Relaxed surfaces of PdSe (P42/m)

Miller indices refer to the conventional cell with roughly a = 6.8 Å, c = 7.0 Å. A slab's termination, or an adsorbate's site, needn't be the most stable one. Unless it was free, the lattice is the bulk crystal's, which may come from another functional.

A (121) slab with S added as an adsorbate (32 Pd, 1 S and 32 Se atoms), relaxed in r2SCAN with the first 32 atoms held:
65
Lattice="9.7229 0 0 0.2409 11.8564 0 0 0 24.9673" pbc="T T F"
Se 5.279 8.537 6.011
Se 9.42 2.829 6.223
Se 2.758 10.793 6.578
Pd 1.271 1.049 6.748
Se 7.218 5.539 6.92
Pd 3.64 7.056 6.918
Pd 7.436 8.011 7.042
Pd 7.309 2.002 7.072
Se 7.65 10.481 7.194
Pd 5.166 10.667 7.187
Pd 9.623 5.055 7.273
Se 2.335 4.972 7.43
Pd 1.5 9.026 7.652
Pd 3.598 2.957 7.927
Se 5.203 1.129 7.993
Se 9.493 7.352 8.185
Se 0.339 0.653 8.884
Se 4.748 6.939 8.986
Pd 6.267 5.048 9.128
Se 7.541 2.956 9.247
Pd 8.623 10.811 9.426
Pd 2.661 5.995 9.72
Pd 0.208 2.93 9.78
Pd 4.944 9.203 9.837
Se 2.493 9.53 9.777
Pd 2.452 0.091 9.921
Se 2.633 2.511 10.076
Pd 6.216 1.13 10.253
Pd 8.712 7.024 10.515
Se 7.307 9.055 10.47
Se 0.582 5.163 10.736
Se 4.787 11.356 11.018
Se 5.409 4.604 11.456
Se 9.594 10.789 11.74
Pd 1.463 8.924 11.94
Se 2.888 6.899 12.005
Pd 3.734 2.979 12.211
Se 7.289 1.556 12.447
Pd 7.484 3.984 12.583
Se 7.729 6.394 12.623
Pd 5.265 6.785 12.612
Pd 9.71 1.153 12.751
Pd 7.518 9.928 12.763
Pd 1.57 5.129 13.048
Se 2.401 1.145 13.197
Pd 3.947 10.935 13.356
Se 5.447 9.023 13.606
Se 9.6 3.445 13.657
Se 0.698 8.643 14.271
Pd 6.182 0.972 14.488
Se 4.763 2.971 14.467
Pd 8.707 6.956 14.748
Se 7.781 10.86 15.064
Pd 0.52 10.934 15.168
Se 2.513 5.499 15.287
Pd 2.672 2.092 15.379
Pd 4.981 5.309 15.378
Pd 2.715 7.972 15.435
Se 2.936 10.448 15.536
Pd 6.574 8.592 15.705
Pd 8.952 3.239 15.94
Se 7.422 5.258 16.002
Se 0.573 1.286 16.25
Se 4.722 7.366 16.628
S 8.092 7.221 16.984

A (121) slab with S added as an adsorbate (32 Pd, 1 S and 32 Se atoms), relaxed in r2SCAN with the first 32 atoms held:
65
Lattice="9.7229 0 0 0.2409 11.8564 0 0 0 24.9673" pbc="T T F"
Se 5.279 8.537 6.011
Se 9.42 2.829 6.223
Se 2.758 10.793 6.578
Pd 1.271 1.049 6.748
Se 7.218 5.539 6.92
Pd 3.64 7.056 6.918
Pd 7.436 8.011 7.042
Pd 7.309 2.002 7.072
Se 7.65 10.481 7.194
Pd 5.166 10.667 7.187
Pd 9.623 5.055 7.273
Se 2.335 4.972 7.43
Pd 1.5 9.026 7.652
Pd 3.598 2.957 7.927
Se 5.203 1.129 7.993
Se 9.493 7.352 8.185
Se 0.339 0.653 8.884
Se 4.748 6.939 8.986
Pd 6.267 5.048 9.128
Se 7.541 2.956 9.247
Pd 8.623 10.811 9.426
Pd 2.661 5.995 9.72
Pd 0.208 2.93 9.78
Pd 4.944 9.203 9.837
Se 2.493 9.53 9.777
Pd 2.452 0.091 9.921
Se 2.633 2.511 10.076
Pd 6.216 1.13 10.253
Pd 8.712 7.024 10.515
Se 7.307 9.055 10.47
Se 0.582 5.163 10.736
Se 4.787 11.356 11.018
Se 5.4 4.591 11.446
Se 9.628 10.787 11.723
Se 2.884 6.895 12.004
Pd 1.503 8.938 11.963
Pd 3.748 2.947 12.228
Se 7.327 1.579 12.389
Pd 7.498 3.997 12.536
Pd 5.261 6.75 12.618
Pd 0.036 1.16 12.668
Se 7.712 6.416 12.689
Pd 7.554 9.96 12.745
Pd 1.533 5.132 13.027
Se 2.436 1.122 13.282
Pd 3.945 10.894 13.33
Se 5.464 9.011 13.481
Se 9.6 3.428 13.579
Se 0.721 8.67 14.307
Se 4.725 3.032 14.509
Pd 6.358 1.201 14.555
Pd 8.697 7.001 14.803
Se 7.885 11.061 15.007
Se 2.634 5.59 15.202
Pd 0.59 10.989 15.193
Pd 5.093 5.376 15.271
Pd 2.518 2.309 15.422
Pd 2.748 8.041 15.535
Pd 6.581 8.992 15.544
Se 3.001 10.486 15.557
Pd 8.655 3.117 15.738
Se 7.467 5.248 15.895
Se 0.457 1.321 16.294
Se 4.972 7.513 16.486
S 2.139 4.144 16.801

A (121) slab (32 Pd and 32 Se atoms), relaxed in r2SCAN with the first 32 atoms held:
64
Lattice="9.7229 0 0 0.2409 11.8564 0 0 0 24.9673" pbc="T T F"
Se 5.279 8.537 6.011
Se 9.42 2.829 6.223
Se 2.758 10.793 6.578
Pd 1.271 1.049 6.748
Se 7.218 5.539 6.92
Pd 3.64 7.056 6.918
Pd 7.436 8.011 7.042
Pd 7.309 2.002 7.072
Se 7.65 10.481 7.194
Pd 5.166 10.667 7.187
Pd 9.623 5.055 7.273
Se 2.335 4.972 7.43
Pd 1.5 9.026 7.652
Pd 3.598 2.957 7.927
Se 5.203 1.129 7.993
Se 9.493 7.352 8.185
Se 0.339 0.653 8.884
Se 4.748 6.939 8.986
Pd 6.267 5.048 9.128
Se 7.541 2.956 9.247
Pd 8.623 10.811 9.426
Pd 2.661 5.995 9.72
Pd 0.208 2.93 9.78
Pd 4.944 9.203 9.837
Se 2.493 9.53 9.777
Pd 2.452 0.091 9.921
Se 2.633 2.511 10.076
Pd 6.216 1.13 10.253
Pd 8.712 7.024 10.515
Se 7.307 9.055 10.47
Se 0.582 5.163 10.736
Se 4.787 11.356 11.018
Se 5.415 4.584 11.449
Se 9.621 10.777 11.731
Se 2.896 6.884 11.997
Pd 1.49 8.914 11.952
Pd 3.748 2.953 12.212
Se 7.327 1.574 12.394
Pd 7.51 3.995 12.546
Pd 5.258 6.738 12.629
Pd 0.027 1.156 12.687
Se 7.71 6.412 12.689
Pd 7.545 9.941 12.746
Pd 1.583 5.126 13.04
Se 2.418 1.124 13.213
Pd 3.936 10.891 13.34
Se 5.455 9 13.486
Se 9.623 3.434 13.582
Se 0.71 8.585 14.28
Pd 6.356 1.123 14.541
Se 4.76 2.956 14.472
Pd 8.696 6.921 14.814
Se 7.866 10.966 15.032
Pd 0.579 10.882 15.193
Pd 5.034 5.273 15.283
Se 2.549 5.452 15.275
Pd 2.651 2.083 15.386
Pd 2.767 7.924 15.424
Se 2.983 10.398 15.547
Pd 6.557 8.888 15.56
Pd 8.696 3.04 15.72
Se 7.442 5.15 15.886
Se 0.541 1.253 16.237
Se 4.921 7.4 16.459
